Relaxed surfaces of CaBaPd4Si4 (P4/mmm)

Miller indices refer to the conventional cell with roughly a = 4.3 Å, c = 10.7 Å. A slab's termination, or an adsorbate's site, needn't be the most stable one. Unless it was free, the lattice is the bulk crystal's, which may come from another functional.

A (001) slab with Ba beyond the crystal's formula (Ba2CaPd4Si4), relaxed in r2SCAN:
11
Lattice="4.2824 0 0 0 4.2824 0 0 0 26.3498" pbc="T T F"
Ba 2.141 2.141 8.02
Si 0 0 9.526
Pd 2.141 0 10.758
Pd 0 2.141 10.758
Si 2.141 2.141 11.974
Ca 0 0 13.175
Si 2.141 2.141 14.376
Pd 2.141 0 15.592
Pd 0 2.141 15.592
Si 0 0 16.823
Ba 2.141 2.141 18.329
